Relaxed structures from a DFT study of Sn at the coincidence interface of Cu(111) with Al-terminated wurtzite AlN(0001)

They can include metastable forms and reference structures, such as a clean host or a free molecule. Learned potentials proposed many of the starting structures, and made any amorphous part.

A periodic cell (Al36Cu90N36Sn), relaxed in r2SCAN with the first 31 atoms held:
163
Lattice="8.849 2.1896 0 -6.3207 6.5687 0 0 0 24.834" pbc="T T T"
Al -0.415 1.695 21.163
Al 2.532 2.424 21.188
Al 5.483 3.158 21.188
Al -2.521 3.887 21.188
Al 0.422 4.62 21.188
Al 3.372 5.347 21.188
Al -4.635 6.074 21.163
Al -1.684 6.802 21.188
Al 1.267 7.54 21.163
N 2.532 8.752 21.696
N -2.098 2.185 21.773
N 0.848 2.913 21.769
N 1.684 5.836 21.773
N 4.638 6.561 21.769
N -3.369 7.286 21.773
N -0.419 8.024 21.769
N 3.796 3.643 21.854
N -1.261 5.103 21.875
Cu 6.308 2.039 23.657
Cu -1.423 2.164 23.677
Cu 3.806 2.225 23.672
Cu 1.15 2.269 23.657
Cu 2.563 4.343 23.672
Cu 5.019 4.361 23.672
Cu 1.365 6.432 23.677
Cu 3.929 6.621 23.657
Cu -3.725 6.712 23.677
Cu 2.532 8.752 23.653
Cu -0.07 4.348 23.751
Cu -2.51 4.449 23.751
Cu -1.202 6.512 23.751
Cu -0.019 1.452 0.849
Cu -5.043 5.849 0.849
Cu 1.277 8 0.848
Cu 5.04 1.443 0.893
Cu 2.5 1.488 0.875
Cu -1.272 3.62 0.931
Cu 3.795 3.64 0.897
Cu 6.307 3.595 0.875
Cu 1.27 3.66 0.892
Cu -2.539 5.85 0.931
Cu 0.026 5.832 0.931
Cu 2.578 5.838 0.874
Cu 5.075 5.818 0.893
Cu 1.263 0.712 2.931
Cu 7.588 2.903 2.93
Cu 2.529 7.285 2.93
Cu -2.53 2.896 2.958
Cu 0.007 2.902 2.954
Cu 2.53 2.906 2.951
Cu 5.055 2.904 2.951
Cu -3.796 5.088 2.954
Cu -1.263 5.093 2.976
Cu 1.272 5.095 2.958
Cu 3.795 5.092 2.95
Cu -2.533 7.289 2.959
Cu -0.002 7.289 2.954
Cu -1.265 2.177 5
Cu 1.27 2.165 4.994
Cu 3.798 2.17 5.004
Cu 6.32 2.18 4.994
Cu -2.532 4.361 5.025
Cu -0.001 4.357 5.025
Cu 2.523 4.354 5.003
Cu 5.052 4.366 5.003
Cu -3.789 6.546 5.001
Cu 1.256 6.547 5
Cu 3.782 6.547 4.994
Cu -1.264 6.551 5.025
Cu 2.526 8.739 4.981
Cu -0.002 1.437 7.035
Cu 3.788 3.623 7.047
Cu 6.308 3.641 7.05
Cu -5.059 5.809 7.035
Cu 2.514 5.797 7.049
Cu 1.256 8.003 7.033
Cu 2.544 1.431 7.051
Cu 5.065 1.442 7.066
Cu -1.273 3.628 7.095
Cu 1.262 3.606 7.065
Cu -2.525 5.813 7.096
Cu -0.006 5.805 7.094
Cu 5.038 5.821 7.066
Cu 1.3 0.714 9.055
Cu -2.565 2.913 9.133
Cu -0.005 2.896 9.125
Cu 2.547 2.89 9.109
Cu 5.039 2.911 9.108
Cu 7.549 2.918 9.053
Cu 1.255 5.04 9.131
Cu -3.792 5.077 9.127
Cu 3.774 5.06 9.108
Cu 2.514 7.227 9.053
Cu -2.499 7.284 9.136
Cu -0.011 7.265 9.123
Cu -1.268 5.079 9.214
Cu -1.316 2.243 11.175
Cu 1.308 2.224 11.169
Cu 6.234 2.169 11.163
Cu -3.699 6.534 11.183
Cu 1.21 6.454 11.175
Cu 3.818 6.463 11.17
Sn 2.523 8.726 11.202
Cu 3.789 2.163 11.267
Cu -0.008 4.333 11.331
Cu 2.525 4.343 11.266
Cu 5.045 4.348 11.262
Cu -2.546 4.355 11.335
Cu -1.253 6.546 11.331
Al 0.836 2.922 13.593
Al 3.795 3.642 13.569
Al -4.197 4.378 13.594
Al 6.726 4.384 13.592
Al -1.26 5.101 13.604
Al 1.688 5.809 13.593
Al -3.348 7.302 13.592
Al -0.422 8.007 13.594
Al 2.531 8.752 13.88
N 2.526 2.428 14.246
N 5.482 3.15 14.244
N 3.38 5.349 14.246
N -0.436 1.726 14.287
N -2.526 3.89 14.264
N 0.421 4.612 14.264
N -4.597 6.075 14.288
N -1.678 6.802 14.264
N 1.249 7.505 14.287
Al 5.479 3.156 16.149
Al 3.375 5.344 16.15
Al -0.427 1.721 16.189
Al 2.533 2.427 16.15
Al -2.528 3.888 16.16
Al 0.424 4.612 16.16
Al -4.606 6.071 16.189
Al -1.68 6.806 16.16
Al 1.25 7.514 16.189
N 2.531 8.751 16.743
N 5.894 1.458 16.781
N 0.854 2.917 16.782
N 3.796 3.643 16.764
N 6.733 4.376 16.781
N -1.261 5.102 16.774
N 1.692 5.819 16.781
N 4.638 6.553 16.781
N -3.358 7.301 16.781
Al 0.852 2.916 18.678
Al 3.796 3.643 18.661
Al 6.739 4.377 18.677
Al -1.261 5.103 18.669
Al 1.688 5.825 18.677
Al 4.639 6.556 18.678
Al -3.361 7.295 18.677
Al -0.424 8.025 18.678
Al 2.532 8.752 18.663
N -0.419 1.7 19.257
N 2.54 2.43 19.289
N 5.474 3.161 19.289
N -2.521 3.892 19.291
N 0.418 4.616 19.291
N 3.374 5.337 19.289
N -4.629 6.075 19.257
N -1.679 6.8 19.291
N 1.265 7.533 19.257

A periodic cell (Al36Cu90N36Sn), relaxed in r2SCAN with the first 31 atoms held:
163
Lattice="8.849 2.1896 0 -6.3207 6.5687 0 0 0 24.834" pbc="T T T"
Al -0.415 1.695 21.163
Al 2.532 2.424 21.188
Al 5.483 3.158 21.188
Al -2.521 3.887 21.188
Al 0.422 4.62 21.188
Al 3.372 5.347 21.188
Al -4.635 6.074 21.163
Al -1.684 6.802 21.188
Al 1.267 7.54 21.163
N 2.532 8.752 21.696
N -2.098 2.185 21.773
N 0.848 2.913 21.769
N 1.684 5.836 21.773
N 4.638 6.561 21.769
N -3.369 7.286 21.773
N -0.419 8.024 21.769
N 3.796 3.643 21.854
N -1.261 5.103 21.875
Cu 6.308 2.039 23.657
Cu -1.423 2.164 23.677
Cu 3.806 2.225 23.672
Cu 1.15 2.269 23.657
Cu 2.563 4.343 23.672
Cu 5.019 4.361 23.672
Cu 1.365 6.432 23.677
Cu 3.929 6.621 23.657
Cu -3.725 6.712 23.677
Cu 2.532 8.752 23.653
Cu -0.07 4.348 23.751
Cu -2.51 4.449 23.751
Cu -1.202 6.512 23.751
Cu -0.026 1.446 0.848
Cu -5.049 5.846 0.847
Cu 1.273 7.994 0.848
Cu 5.035 1.44 0.896
Cu 2.493 1.483 0.876
Cu -1.279 3.613 0.927
Cu 3.791 3.635 0.901
Cu 6.301 3.591 0.876
Cu 1.265 3.656 0.892
Cu -2.547 5.849 0.929
Cu 0.022 5.828 0.928
Cu 2.574 5.833 0.875
Cu 5.071 5.815 0.893
Cu 1.248 0.705 2.933
Cu -0.007 2.891 2.947
Cu 7.574 2.89 2.933
Cu 2.521 7.276 2.931
Cu -2.543 2.886 2.957
Cu 2.518 2.897 2.954
Cu 5.044 2.895 2.962
Cu -3.809 5.085 2.951
Cu -1.276 5.087 2.961
Cu 1.265 5.086 2.954
Cu 3.787 5.085 2.954
Cu -2.548 7.284 2.961
Cu -0.011 7.282 2.953
Cu -1.286 2.154 4.994
Cu 1.246 2.151 4.995
Cu 3.775 2.16 5.02
Cu 6.3 2.159 5.012
Cu -0.018 4.345 5
Cu 2.513 4.342 5.002
Cu -2.55 4.353 5.006
Cu 5.035 4.351 5.017
Cu -3.814 6.542 5.003
Cu -1.285 6.542 5.011
Cu 1.247 6.534 4.993
Cu 3.774 6.537 5.002
Cu 2.506 8.719 4.988
Cu -0.032 1.403 7.034
Cu -1.299 3.606 7.047
Cu 1.242 3.597 7.044
Cu -0.028 5.796 7.049
Cu 2.51 5.79 7.045
Cu 2.502 1.423 7.072
Cu 5.025 1.419 7.086
Cu 3.765 3.61 7.076
Cu 6.287 3.612 7.068
Cu -5.082 5.797 7.054
Cu -2.564 5.809 7.067
Cu 5.033 5.804 7.076
Cu 1.231 7.971 7.05
Cu 1.238 0.679 9.099
Cu -0.034 2.829 9.058
Cu -2.571 2.876 9.142
Cu 2.507 2.871 9.139
Cu 5.017 2.882 9.137
Cu 7.541 2.852 9.08
Cu -3.83 5.064 9.138
Cu -1.331 5.075 9.088
Cu 1.256 5.064 9.068
Cu 3.765 5.059 9.127
Cu -0.047 7.244 9.135
Cu 2.498 7.238 9.086
Cu -2.564 7.26 9.162
Cu 2.49 8.698 11.107
Cu -1.354 2.042 11.171
Cu 1.256 2.049 11.233
Cu 6.281 2.125 11.181
Cu -3.842 6.504 11.221
Cu 3.735 6.533 11.2
Cu 1.268 6.572 11.208
Cu 3.76 2.144 11.285
Cu -2.659 4.324 11.32
Sn -0.038 4.309 11.251
Cu 2.57 4.334 11.272
Cu 5.022 4.326 11.276
Cu -1.347 6.585 11.344
Al 0.016 0.005 13.598
Al 2.971 0.748 13.582
Al 3.806 3.651 13.576
Al -4.193 4.391 13.588
Al 6.724 4.372 13.592
Al 1.728 5.839 13.624
Al -0.411 8.019 13.593
Al 0.864 2.906 13.697
Al -1.269 5.12 13.725
N -4.615 6.094 14.247
N -0.429 1.703 14.256
N 2.553 2.436 14.276
N 5.483 3.152 14.254
N -2.523 3.884 14.273
N 0.443 4.629 14.282
N 3.402 5.354 14.262
N -1.677 6.826 14.281
N 1.279 7.542 14.251
Al -0.421 1.698 16.166
Al 2.547 2.43 16.172
Al 5.485 3.16 16.154
Al -2.527 3.886 16.174
Al 0.439 4.623 16.184
Al 3.387 5.351 16.16
Al -4.622 6.084 16.154
Al -1.677 6.821 16.179
Al 1.274 7.541 16.159
N 5.911 1.462 16.777
N -2.104 2.186 16.776
N 0.854 2.914 16.77
N 3.805 3.65 16.776
N -4.206 4.38 16.776
N -1.256 5.107 16.769
N 1.701 5.838 16.775
N -6.31 6.567 16.763
N -3.361 7.298 16.781
Al -2.103 2.187 18.675
Al 0.852 2.915 18.675
Al 3.801 3.647 18.669
Al -4.208 4.375 18.675
Al -1.258 5.106 18.669
Al 1.693 5.835 18.675
Al -6.313 6.565 18.667
Al -3.363 7.294 18.678
Al -0.415 8.028 18.676
N -0.416 1.703 19.26
N 2.541 2.432 19.286
N 5.479 3.163 19.289
N -2.519 3.894 19.287
N 0.423 4.619 19.284
N 3.377 5.343 19.287
N -4.626 6.077 19.264
N -1.675 6.803 19.287
N 1.268 7.536 19.262

A periodic cell (Al36Cu90N36Sn), relaxed in r2SCAN with the first 31 atoms held:
163
Lattice="8.849 2.1896 0 -6.3207 6.5687 0 0 0 24.834" pbc="T T T"
Al -0.415 1.695 21.163
Al 2.532 2.424 21.188
Al 5.483 3.158 21.188
Al -2.521 3.887 21.188
Al 0.422 4.62 21.188
Al 3.372 5.347 21.188
Al -4.635 6.074 21.163
Al -1.684 6.802 21.188
Al 1.267 7.54 21.163
N 2.532 8.752 21.696
N -2.098 2.185 21.773
N 0.848 2.913 21.769
N 1.684 5.836 21.773
N 4.638 6.561 21.769
N -3.369 7.286 21.773
N -0.419 8.024 21.769
N 3.796 3.643 21.854
N -1.261 5.103 21.875
Cu 6.308 2.039 23.657
Cu -1.423 2.164 23.677
Cu 3.806 2.225 23.672
Cu 1.15 2.269 23.657
Cu 2.563 4.343 23.672
Cu 5.019 4.361 23.672
Cu 1.365 6.432 23.677
Cu 3.929 6.621 23.657
Cu -3.725 6.712 23.677
Cu 2.532 8.752 23.653
Cu -0.07 4.348 23.751
Cu -2.51 4.449 23.751
Cu -1.202 6.512 23.751
Cu -0.018 1.452 0.849
Cu 5.042 1.443 0.893
Cu 2.5 1.489 0.874
Cu -1.271 3.619 0.928
Cu 3.798 3.642 0.896
Cu 6.31 3.595 0.876
Cu 1.271 3.663 0.893
Cu 0.028 5.832 0.929
Cu 2.58 5.841 0.878
Cu 5.078 5.818 0.893
Cu -5.043 5.851 0.85
Cu -2.539 5.852 0.928
Cu 1.282 8 0.851
Cu 1.264 0.717 2.935
Cu 2.533 2.911 2.948
Cu 5.061 2.905 2.949
Cu 7.593 2.903 2.934
Cu 2.534 7.288 2.945
Cu -2.525 2.895 2.958
Cu 0.008 2.906 2.95
Cu -3.795 5.091 2.951
Cu -1.262 5.094 2.966
Cu 1.277 5.101 2.96
Cu 3.8 5.096 2.953
Cu -2.532 7.292 2.957
Cu 0.004 7.29 2.953
Cu -1.255 2.175 5.001
Cu 1.272 2.177 4.992
Cu 3.8 2.177 4.997
Cu 6.329 2.177 4.995
Cu -2.53 4.359 5.012
Cu 0.002 4.366 5.016
Cu 2.531 4.364 5.005
Cu 5.061 4.365 5.004
Cu -3.79 6.55 4.998
Cu 3.793 6.549 5.011
Cu -1.263 6.551 5.01
Cu 1.263 6.552 5.014
Cu 2.535 8.744 5.001
Cu 2.537 1.437 7.035
Cu 5.068 1.439 7.043
Cu 3.797 3.633 7.045
Cu 6.333 3.637 7.048
Cu 0.016 1.447 7.052
Cu -1.267 3.631 7.074
Cu 1.263 3.635 7.059
Cu -5.049 5.811 7.062
Cu -2.526 5.804 7.068
Cu -0.007 5.817 7.088
Cu 2.525 5.81 7.069
Cu 5.055 5.81 7.079
Cu 1.267 8.01 7.059
Cu 1.283 0.701 9.093
Cu -2.53 2.904 9.14
Cu -0.007 2.911 9.116
Cu 2.512 2.909 9.067
Cu 5.09 2.922 9.066
Cu 7.603 2.913 9.089
Cu -3.789 5.071 9.143
Cu 1.256 5.083 9.148
Cu 3.783 5.081 9.134
Cu -2.513 7.243 9.071
Cu 0.007 7.279 9.128
Cu 2.527 7.267 9.098
Cu -1.265 5.077 9.177
Cu 2.542 8.734 11.115
Cu -1.266 2.172 11.197
Cu 1.179 2.16 11.166
Sn 3.813 2.163 11.247
Cu 6.426 2.172 11.196
Cu -3.825 6.486 11.243
Cu 1.284 6.558 11.205
Cu 3.778 6.561 11.198
Cu 0.01 4.335 11.316
Cu -2.52 4.368 11.316
Cu 2.488 4.421 11.29
Cu 5.101 4.45 11.282
Cu -1.187 6.474 11.29
Al 0.822 2.921 13.588
Al -4.198 4.379 13.586
Al 6.724 4.376 13.588
Al -1.26 5.102 13.595
Al 1.697 5.811 13.593
Al -0.4 8.003 13.624
Al 2.526 8.751 13.607
Al 3.792 3.664 13.699
Al -3.373 7.292 13.697
N -0.433 1.696 14.246
N 2.51 2.437 14.276
N 5.484 3.144 14.265
N -2.525 3.89 14.259
N 0.42 4.617 14.262
N 3.381 5.366 14.277
N -4.64 6.071 14.268
N -1.677 6.803 14.271
N 1.279 7.519 14.257
Al -0.425 1.698 16.153
Al 2.519 2.43 16.176
Al 5.486 3.155 16.168
Al -2.527 3.888 16.158
Al 0.421 4.614 16.159
Al 3.373 5.355 16.174
Al -4.636 6.072 16.174
Al -1.676 6.803 16.171
Al 1.27 7.529 16.162
N 0.838 2.914 16.778
N 3.795 3.644 16.767
N 6.741 4.377 16.773
N -1.262 5.101 16.776
N 1.685 5.827 16.778
N 4.641 6.561 16.782
N -3.366 7.294 16.769
N -0.417 8.021 16.775
N 2.527 8.754 16.767
Al -2.105 2.188 18.672
Al 0.844 2.915 18.676
Al 3.795 3.643 18.667
Al -1.262 5.102 18.669
Al 1.685 5.83 18.676
Al 4.639 6.56 18.679
Al -3.365 7.292 18.673
Al -0.419 8.023 18.675
Al 2.529 8.753 18.669
N -0.421 1.701 19.264
N 2.537 2.429 19.284
N 5.475 3.161 19.285
N -2.522 3.891 19.29
N 0.417 4.617 19.29
N 3.373 5.339 19.286
N -4.629 6.076 19.261
N -1.68 6.801 19.287
N 1.264 7.533 19.263

A periodic cell (Al36Cu90N36Sn), relaxed in r2SCAN with the first 31 atoms held:
163
Lattice="8.849 2.1896 0 -6.3207 6.5687 0 0 0 24.834" pbc="T T T"
Al -0.415 1.695 21.163
Al 2.532 2.424 21.188
Al 5.483 3.158 21.188
Al -2.521 3.887 21.188
Al 0.422 4.62 21.188
Al 3.372 5.347 21.188
Al -4.635 6.074 21.163
Al -1.684 6.802 21.188
Al 1.267 7.54 21.163
N 2.532 8.752 21.696
N -2.098 2.185 21.773
N 0.848 2.913 21.769
N 1.684 5.836 21.773
N 4.638 6.561 21.769
N -3.369 7.286 21.773
N -0.419 8.024 21.769
N 3.796 3.643 21.854
N -1.261 5.103 21.875
Cu 6.308 2.039 23.657
Cu -1.423 2.164 23.677
Cu 3.806 2.225 23.672
Cu 1.15 2.269 23.657
Cu 2.563 4.343 23.672
Cu 5.019 4.361 23.672
Cu 1.365 6.432 23.677
Cu 3.929 6.621 23.657
Cu -3.725 6.712 23.677
Cu 2.532 8.752 23.653
Cu -0.07 4.348 23.751
Cu -2.51 4.449 23.751
Cu -1.202 6.512 23.751
Cu -0.024 1.453 0.848
Cu -5.046 5.851 0.848
Cu 1.273 8.002 0.85
Cu 5.039 1.443 0.896
Cu 2.497 1.489 0.874
Cu -1.277 3.621 0.929
Cu 3.793 3.641 0.897
Cu 6.304 3.597 0.875
Cu 1.267 3.663 0.892
Cu 0.025 5.835 0.931
Cu 2.575 5.839 0.875
Cu 5.072 5.82 0.892
Cu -2.544 5.853 0.929
Cu 1.254 0.717 2.931
Cu 0 2.906 2.949
Cu 2.524 2.908 2.949
Cu 7.579 2.905 2.933
Cu 2.521 7.287 2.931
Cu -2.538 2.899 2.956
Cu 5.051 2.905 2.953
Cu -3.805 5.093 2.951
Cu -1.27 5.099 2.967
Cu 1.269 5.099 2.96
Cu 3.791 5.095 2.951
Cu -2.541 7.291 2.962
Cu -0.007 7.292 2.962
Cu -1.276 2.181 4.993
Cu 1.258 2.172 4.99
Cu 3.788 2.174 5.005
Cu 6.31 2.179 5.009
Cu -2.543 4.369 5.011
Cu -0.011 4.367 5.013
Cu 2.521 4.358 5
Cu 5.045 4.367 5.006
Cu 1.25 6.549 5.011
Cu 3.772 6.549 4.997
Cu -3.805 6.55 4.999
Cu -1.277 6.554 5.029
Cu 2.512 8.74 4.984
Cu -0.019 1.441 7.026
Cu 2.523 1.437 7.043
Cu 1.25 3.627 7.049
Cu -5.079 5.806 7.04
Cu 5.043 1.444 7.081
Cu -1.292 3.644 7.067
Cu 3.787 3.629 7.055
Cu 6.307 3.642 7.056
Cu -2.549 5.824 7.089
Cu -0.021 5.814 7.098
Cu 2.505 5.798 7.059
Cu 5.032 5.825 7.057
Cu 1.243 8.004 7.056
Cu 1.252 0.672 9.041
Cu -2.572 2.918 9.118
Cu -0.047 2.916 9.07
Cu 2.546 2.913 9.076
Cu 5.05 2.917 9.125
Cu 7.559 2.901 9.08
Cu -3.816 5.081 9.13
Cu 1.238 5.076 9.146
Cu 3.777 5.085 9.113
Cu 2.498 7.246 9.085
Cu -2.53 7.285 9.149
Cu -0.025 7.281 9.147
Cu -1.299 5.097 9.188
Cu -1.383 2.171 11.149
Cu 2.463 8.666 11.109
Sn 1.251 2.142 11.226
Cu 6.32 2.174 11.194
Cu -3.763 6.473 11.221
Cu 1.239 6.551 11.21
Cu 3.767 6.561 11.185
Cu 3.871 2.172 11.279
Cu -2.558 4.349 11.318
Cu -0.058 4.429 11.301
Cu 2.555 4.431 11.256
Cu 5.026 4.377 11.269
Cu -1.272 6.565 11.328
Al 3.812 3.644 13.579
Al -4.197 4.383 13.584
Al 6.724 4.373 13.585
Al -1.258 5.102 13.595
Al 1.703 5.815 13.591
Al -3.335 7.299 13.625
Al -0.416 8.008 13.594
Al 2.523 8.74 13.627
Al 0.841 2.916 13.81
N 3.389 5.348 14.249
N -4.624 6.088 14.248
N -0.444 1.683 14.277
N 2.558 2.429 14.287
N 5.487 3.146 14.255
N -2.52 3.888 14.255
N 0.423 4.632 14.286
N -1.667 6.797 14.271
N 1.269 7.516 14.254
Al -0.433 1.686 16.182
Al 2.554 2.424 16.184
Al 5.485 3.155 16.154
Al -2.525 3.887 16.155
Al 0.424 4.628 16.185
Al 3.381 5.346 16.152
Al -4.626 6.076 16.158
Al -1.673 6.803 16.167
Al 1.269 7.527 16.159
N 0.85 2.91 16.76
N 3.805 3.648 16.778
N -4.208 4.372 16.769
N 6.737 4.376 16.779
N -1.262 5.1 16.781
N 1.698 5.829 16.779
N -3.359 7.288 16.778
N -0.415 8.023 16.775
N 2.534 8.744 16.767
Al 0.85 2.913 18.672
Al 3.801 3.646 18.67
Al 6.742 4.377 18.676
Al -1.262 5.102 18.673
Al 1.692 5.831 18.676
Al 4.64 6.559 18.67
Al -3.362 7.289 18.676
Al -0.418 8.024 18.674
Al 2.534 8.748 18.67
N -0.417 1.7 19.258
N 2.54 2.429 19.283
N 5.478 3.159 19.289
N -2.522 3.891 19.29
N 0.421 4.615 19.285
N 3.376 5.34 19.288
N -4.626 6.073 19.262
N -1.677 6.801 19.29
N 1.265 7.532 19.263

A periodic cell (Al36Cu90N36Sn), relaxed in r2SCAN with the first 31 atoms held:
163
Lattice="8.849 2.1896 0 -6.3207 6.5687 0 0 0 24.834" pbc="T T T"
Al -0.415 1.695 21.163
Al 2.532 2.424 21.188
Al 5.483 3.158 21.188
Al -2.521 3.887 21.188
Al 0.422 4.62 21.188
Al 3.372 5.347 21.188
Al -4.635 6.074 21.163
Al -1.684 6.802 21.188
Al 1.267 7.54 21.163
N 2.532 8.752 21.696
N -2.098 2.185 21.773
N 0.848 2.913 21.769
N 1.684 5.836 21.773
N 4.638 6.561 21.769
N -3.369 7.286 21.773
N -0.419 8.024 21.769
N 3.796 3.643 21.854
N -1.261 5.103 21.875
Cu 6.308 2.039 23.657
Cu -1.423 2.164 23.677
Cu 3.806 2.225 23.672
Cu 1.15 2.269 23.657
Cu 2.563 4.343 23.672
Cu 5.019 4.361 23.672
Cu 1.365 6.432 23.677
Cu 3.929 6.621 23.657
Cu -3.725 6.712 23.677
Cu 2.532 8.752 23.653
Cu -0.07 4.348 23.751
Cu -2.51 4.449 23.751
Cu -1.202 6.512 23.751
Cu -0.019 1.446 0.848
Cu -5.042 5.845 0.848
Cu 1.279 7.995 0.849
Cu 5.04 1.438 0.893
Cu 2.5 1.483 0.874
Cu -1.273 3.612 0.93
Cu 3.795 3.635 0.898
Cu 6.309 3.592 0.877
Cu 1.269 3.655 0.893
Cu -2.539 5.847 0.93
Cu 0.027 5.826 0.928
Cu 2.579 5.833 0.873
Cu 5.078 5.811 0.895
Cu 1.264 0.702 2.931
Cu 7.59 2.892 2.935
Cu 0.001 7.28 2.948
Cu 2.533 7.274 2.93
Cu -2.528 2.884 2.968
Cu 0.005 2.889 2.953
Cu 2.529 2.895 2.952
Cu 5.056 2.895 2.952
Cu -3.793 5.078 2.953
Cu -1.264 5.083 2.967
Cu 1.274 5.085 2.954
Cu 3.797 5.082 2.952
Cu -2.534 7.282 2.96
Cu 1.266 2.145 4.997
Cu -1.264 2.155 5.015
Cu 3.794 2.16 5.007
Cu 6.32 2.163 4.997
Cu -2.527 4.346 5.027
Cu -0.003 4.339 5.01
Cu 2.524 4.337 4.999
Cu 5.051 4.347 5.014
Cu -3.786 6.531 5.001
Cu -1.264 6.538 5.008
Cu 1.262 6.533 4.991
Cu 3.793 6.53 4.997
Cu 2.532 8.721 4.983
Cu -5.045 5.787 7.04
Cu 2.524 5.78 7.034
Cu 1.261 7.984 7.028
Cu -0.003 1.403 7.051
Cu 2.536 1.409 7.053
Cu 5.05 1.424 7.059
Cu -1.267 3.603 7.1
Cu 1.258 3.581 7.052
Cu 3.781 3.606 7.065
Cu 6.308 3.611 7.069
Cu -2.515 5.797 7.086
Cu -0.006 5.784 7.055
Cu 5.054 5.791 7.082
Cu 2.551 7.244 9.04
Cu 1.282 0.671 9.085
Cu -0.001 2.84 9.13
Cu 2.531 2.846 9.114
Cu 5.035 2.88 9.128
Cu 7.57 2.871 9.089
Cu 1.257 4.998 9.075
Cu 3.783 5.041 9.121
Cu -3.771 5.055 9.122
Cu -2.525 7.254 9.146
Cu -0.034 7.258 9.066
Cu -2.539 2.867 9.166
Cu -1.266 5.048 9.188
Cu -6.282 6.556 11.109
Cu -1.274 2.099 11.209
Cu 1.265 2.096 11.2
Cu 6.282 2.189 11.193
Cu 2.554 4.213 11.24
Cu -3.802 6.502 11.205
Sn 1.252 6.501 11.223
Cu 3.877 6.506 11.159
Cu 3.794 2.111 11.276
Cu -0.054 4.209 11.291
Cu -2.532 4.302 11.337
Cu 5.05 4.322 11.282
Cu -1.35 6.507 11.319
Al 0.007 0.027 13.623
Al 2.964 0.749 13.584
Al 5.889 1.472 13.629
Al 0.833 2.927 13.584
Al 3.791 3.651 13.57
Al -4.197 4.39 13.587
Al 6.721 4.387 13.595
Al -1.267 5.102 13.601
Al 1.698 5.832 13.821
N 2.523 2.443 14.249
N -4.625 6.093 14.245
N -0.433 1.72 14.255
N 5.468 3.171 14.264
N -2.528 3.898 14.264
N 0.408 4.613 14.287
N 3.402 5.354 14.278
N -1.678 6.81 14.259
N 1.264 7.569 14.285
Al -0.423 1.71 16.159
Al 2.53 2.435 16.151
Al 5.476 3.169 16.162
Al -2.529 3.896 16.16
Al 0.411 4.61 16.184
Al 3.392 5.349 16.179
Al -4.627 6.087 16.154
Al -1.682 6.813 16.161
Al 1.263 7.561 16.189
N 0.009 0.009 16.769
N 2.956 0.734 16.768
N 5.894 1.466 16.779
N -2.11 2.194 16.775
N 0.849 2.916 16.78
N 3.792 3.646 16.779
N -4.208 4.385 16.779
N -1.267 5.111 16.78
N 1.689 5.838 16.758
Al 0.006 0.002 18.671
Al 5.897 1.461 18.678
Al -2.106 2.192 18.674
Al 0.849 2.916 18.677
Al 3.794 3.645 18.67
Al -4.209 4.378 18.677
Al -1.264 5.108 18.672
Al 1.687 5.835 18.67
Al -3.365 7.297 18.669
N -0.42 1.706 19.264
N 2.538 2.432 19.288
N 5.475 3.166 19.288
N -2.523 3.895 19.291
N 0.419 4.621 19.285
N 3.372 5.345 19.283
N -4.627 6.08 19.263
N -1.681 6.806 19.289
N 1.264 7.537 19.257
